Relaxed structures from a DFT study of Zr on In's site next to interstitial O in In2O3 (Ia-3)

They can include metastable forms, forms that only their symmetry keeps from distorting, and reference structures, such as a clean host or a free molecule. Many lattices were held, and may come from another functional. Learned potentials proposed many of the starting structures, and made any amorphous part.

A supercell with the defect (31 In, 49 O and 1 Zr atoms, charge +1), relaxed in HSE06:
81
Lattice="0 10.157 0 0 0 -10.157 -10.157 0 0" pbc="T T T"
Zr -2.632 2.094 -10.104
In -10.046 5.189 -10.147
In -5.124 10.116 -10.146
O -6.506 1.332 -9.172
O -3.626 3.666 -9.158
O -1.428 8.821 -9.189
O -8.688 6.449 -9.147
O -1.045 1.42 -8.826
O -9.17 3.661 -8.816
O -4.092 6.467 -8.827
O -6.058 8.714 -8.81
O -3.752 0.957 -8.722
O -6.403 4.106 -8.746
O -1.321 6.065 -8.745
O -8.824 9.194 -8.737
In -5.123 2.547 -7.924
In -10.153 7.628 -7.943
In -7.947 5.067 -7.606
In -2.863 5.08 -7.609
In -7.286 10.147 -7.604
In -2.194 10.133 -7.588
In -0.003 2.545 -7.285
In -5.077 7.605 -7.281
O -8.83 0.978 -6.514
O -1.333 4.104 -6.483
O -6.418 6.052 -6.517
O -3.752 9.193 -6.505
O -6.061 1.415 -6.402
O -4.102 3.651 -6.436
O -9.177 6.501 -6.418
O -0.971 8.741 -6.416
O -1.427 1.346 -6.051
O -8.725 3.731 -6.053
O -3.654 6.426 -6.061
O -6.501 8.815 -6.053
In -10.155 0.002 -5.083
In -5.09 -0.001 -5.066
In -7.616 2.194 -5.076
In -2.534 2.884 -5.069
In -10.126 5.068 -5.076
In -5.108 5.075 -5.112
In -7.618 7.28 -5.082
In -2.553 7.987 -5.1
O -1.396 6.469 -4.18
O -3.652 1.349 -4.07
O -6.515 3.736 -4.102
O -8.731 8.823 -4.109
O -9.178 1.415 -3.751
O -6.058 6.508 -3.753
O -0.962 3.699 -3.681
O -3.771 4.128 -3.73
O -8.816 6.056 -3.651
O -4.108 8.736 -3.741
O -6.413 0.976 -3.637
O -1.336 9.19 -3.649
In -5.07 2.547 -2.881
In -10.145 7.619 -2.894
In -2.296 5.242 -2.716
In -7.266 5.082 -2.548
In -7.961 10.147 -2.549
In -2.882 10.138 -2.547
In -10.109 2.524 -2.227
In -5.107 7.631 -2.208
O -3.772 6.114 -1.456
O -1.378 1.002 -1.396
O -8.812 4.11 -1.425
O -0.989 6.428 -1.379
O -6.436 9.177 -1.427
O -4.12 1.401 -1.276
O -6.031 3.645 -1.34
O -2.378 3.634 -1.322
O -9.2 8.716 -1.337
O -8.74 1.33 -0.976
O -6.517 6.408 -0.974
O -3.655 8.835 -0.964
O -1.17 3.52 -0.548
In -7.612 2.877 0
In -5.06 5.071 -0.018
In -2.542 7.272 -0.009
In -7.613 7.963 -0.003
In -10.154 10.145 -0.004

A supercell with the defect (31 In, 49 O and 1 Zr atoms, charge +1), relaxed in PBEsol:
81
Lattice="0 10.157 0 0 0 -10.157 -10.157 0 0" pbc="T T T"
In -10.045 5.195 -10.155
Zr -2.636 2.094 -10.101
In -5.124 10.117 -10.142
O -6.507 1.335 -9.174
O -3.625 3.671 -9.161
O -1.427 8.822 -9.191
O -8.686 6.452 -9.146
O -1.047 1.424 -8.828
O -9.18 3.662 -8.822
O -4.093 6.47 -8.822
O -6.058 8.715 -8.806
O -3.756 0.954 -8.715
O -6.405 4.109 -8.748
O -1.322 6.061 -8.75
O -8.824 9.199 -8.739
In -5.124 2.546 -7.926
In -10.152 7.628 -7.946
In -7.95 5.064 -7.607
In -2.864 5.082 -7.608
In -7.283 10.145 -7.604
In -2.194 10.133 -7.588
In -0.005 2.544 -7.286
In -5.077 7.604 -7.277
O -8.829 0.975 -6.515
O -1.334 4.106 -6.483
O -6.42 6.047 -6.516
O -3.752 9.196 -6.502
O -6.058 1.411 -6.402
O -4.102 3.65 -6.435
O -9.18 6.496 -6.42
O -0.968 8.74 -6.417
O -1.426 1.346 -6.051
O -8.725 3.725 -6.055
O -3.654 6.424 -6.054
O -6.498 8.811 -6.049
In -10.155 0.001 -5.084
In -7.616 2.189 -5.077
In -2.533 2.885 -5.066
In -10.123 5.064 -5.077
In -5.107 5.072 -5.112
In -7.617 7.274 -5.082
In -2.554 7.991 -5.099
In -5.089 10.155 -5.063
O -1.388 6.471 -4.191
O -3.652 1.348 -4.071
O -6.513 3.732 -4.106
O -8.732 8.821 -4.114
O -9.181 1.413 -3.752
O -6.051 6.505 -3.751
O -0.962 3.702 -3.681
O -3.77 4.128 -3.724
O -8.812 6.052 -3.652
O -4.11 8.736 -3.736
O -1.337 9.193 -3.651
O -6.414 0.973 -3.637
In -5.069 2.545 -2.881
In -10.144 7.62 -2.899
In -2.29 5.246 -2.718
In -7.261 5.082 -2.548
In -7.965 10.147 -2.549
In -2.882 10.139 -2.544
In -10.113 2.524 -2.225
In -5.106 7.631 -2.202
O -3.766 6.111 -1.451
O -1.379 1.005 -1.397
O -8.812 4.114 -1.427
O -0.987 6.436 -1.383
O -6.437 9.182 -1.426
O -4.124 1.404 -1.274
O -6.03 3.647 -1.34
O -2.396 3.621 -1.338
O -9.203 8.72 -1.34
O -8.74 1.332 -0.973
O -6.512 6.409 -0.968
O -3.656 8.836 -0.958
O -1.169 3.517 -0.547
In -7.613 2.88 -0.001
In -5.056 5.07 -0.017
In -2.541 7.271 -0.007
In -7.613 7.968 -0.004
In 0 10.148 -0.006

A supercell with the defect (31 In, 49 O and 1 Zr atoms, charge +1), relaxed in RPBE:
81
Lattice="0 10.157 0 0 0 -10.157 -10.157 0 0" pbc="T T T"
Zr -2.641 2.09 -10.099
In -5.127 10.115 -10.139
O -6.521 1.328 -9.176
O -3.614 3.672 -9.16
O -1.439 8.827 -9.195
O -8.672 6.449 -9.148
O -1.045 1.432 -8.831
O -9.186 3.655 -8.832
O -4.095 6.479 -8.827
O -6.054 8.702 -8.81
O -3.763 0.95 -8.704
O -6.398 4.114 -8.739
O -1.313 6.055 -8.743
O -8.83 9.204 -8.728
In -5.125 2.544 -7.925
In -10.152 7.628 -7.946
In -7.951 5.063 -7.609
In -2.86 5.081 -7.609
In -7.282 10.143 -7.601
In -2.194 10.133 -7.588
In -0.004 2.543 -7.289
In -5.073 7.602 -7.275
O -8.835 0.97 -6.526
O -1.324 4.11 -6.495
O -6.413 6.043 -6.529
O -3.76 9.202 -6.512
O -6.053 1.42 -6.394
O -4.101 3.637 -6.43
O -9.181 6.507 -6.415
O -0.964 8.731 -6.412
O -8.712 3.728 -6.054
O -1.437 1.342 -6.046
O -3.641 6.417 -6.048
O -6.507 8.815 -6.043
In -10.156 0.003 -5.085
In -7.617 2.186 -5.075
In -2.529 2.887 -5.064
In -10.117 5.062 -5.08
In -5.108 5.069 -5.116
In -7.615 7.272 -5.082
In -2.555 7.996 -5.1
In -5.09 10.154 -5.058
O -1.386 6.472 -4.207
O -3.64 1.341 -4.075
O -6.522 3.736 -4.11
O -8.718 8.829 -4.12
O -9.191 1.428 -3.756
O -6.043 6.514 -3.757
O -0.958 3.698 -3.687
O -3.777 4.134 -3.715
O -4.113 8.723 -3.739
O -6.41 0.969 -3.623
O -8.814 6.047 -3.641
O -1.33 9.2 -3.639
In -5.066 2.544 -2.881
In -10.14 7.622 -2.904
In -2.286 5.257 -2.727
In -7.256 5.08 -2.548
In -2.883 10.137 -2.54
In -7.97 10.151 -2.547
In -10.124 2.526 -2.22
In -5.109 7.631 -2.2
O -3.77 6.107 -1.46
O -1.376 1.001 -1.402
O -2.417 3.613 -1.354
O -8.82 4.117 -1.442
O -0.985 6.447 -1.385
O -6.434 9.187 -1.437
O -4.136 1.407 -1.269
O -6.026 3.635 -1.334
O -9.211 8.709 -1.333
O -8.733 1.329 -0.968
O -6.522 6.402 -0.962
O -3.647 8.839 -0.951
O -1.185 3.529 -0.531
In -7.613 2.881 -0.002
In -5.052 5.068 -0.017
In -10.039 5.203 -0.007
In -2.538 7.27 -0.008
In -7.614 7.971 -0.006
In 0 10.15 -0.003

A supercell with the defect (31 In, 49 O and 1 Zr atoms, charge +1), relaxed in r2SCAN:
81
Lattice="0 10.157 0 0 0 -10.157 -10.157 0 0" pbc="T T T"
In -10.045 5.193 -10.155
Zr -2.635 2.093 -10.104
In -5.125 10.116 -10.143
O -6.508 1.333 -9.177
O -3.627 3.669 -9.161
O -1.427 8.82 -9.193
O -8.687 6.451 -9.149
O -1.042 1.421 -8.825
O -9.182 3.659 -8.823
O -4.096 6.473 -8.823
O -6.054 8.714 -8.806
O -3.756 0.951 -8.717
O -6.405 4.112 -8.745
O -1.322 6.056 -8.747
O -8.823 9.2 -8.736
In -5.125 2.547 -7.925
In -10.152 7.628 -7.944
In -7.95 5.066 -7.607
In -2.864 5.082 -7.608
In -7.283 10.146 -7.603
In -2.194 10.132 -7.588
In -0.003 2.543 -7.285
In -5.077 7.604 -7.276
O -8.829 0.971 -6.514
O -1.332 4.109 -6.487
O -6.42 6.046 -6.516
O -3.751 9.198 -6.505
O -6.055 1.414 -6.401
O -4.104 3.649 -6.435
O -9.182 6.5 -6.418
O -0.966 8.738 -6.416
O -8.724 3.727 -6.052
O -3.653 6.424 -6.051
O -1.428 1.345 -6.047
O -6.5 8.813 -6.045
In -10.155 0.001 -5.083
In -7.616 2.191 -5.076
In -2.533 2.885 -5.067
In -10.124 5.066 -5.077
In -5.106 5.073 -5.111
In -7.617 7.276 -5.081
In -2.553 7.989 -5.099
In -5.088 10.155 -5.064
O -1.389 6.472 -4.187
O -3.65 1.348 -4.074
O -6.513 3.733 -4.108
O -8.729 8.822 -4.115
O -9.185 1.417 -3.752
O -6.049 6.507 -3.75
O -0.958 3.699 -3.685
O -3.77 4.132 -3.724
O -8.812 6.049 -3.65
O -4.112 8.733 -3.738
O -6.414 0.97 -3.636
O -1.336 9.195 -3.648
In -5.068 2.546 -2.881
In -10.143 7.62 -2.897
In -2.291 5.248 -2.718
In -7.261 5.081 -2.548
In -7.964 10.149 -2.548
In -2.883 10.138 -2.545
In -10.115 2.527 -2.226
In -5.106 7.631 -2.203
O -3.767 6.112 -1.452
O -1.378 0.999 -1.399
O -2.402 3.618 -1.352
O -8.811 4.116 -1.429
O -0.984 6.435 -1.383
O -6.438 9.184 -1.428
O -4.13 1.401 -1.276
O -6.027 3.646 -1.34
O -9.205 8.717 -1.337
O -8.74 1.333 -0.972
O -6.515 6.409 -0.965
O -3.655 8.836 -0.956
O -1.169 3.523 -0.551
In -7.612 2.879 -0.001
In -5.057 5.072 -0.016
In -2.54 7.272 -0.007
In -7.613 7.967 -0.002
In -10.154 10.148 -0.004
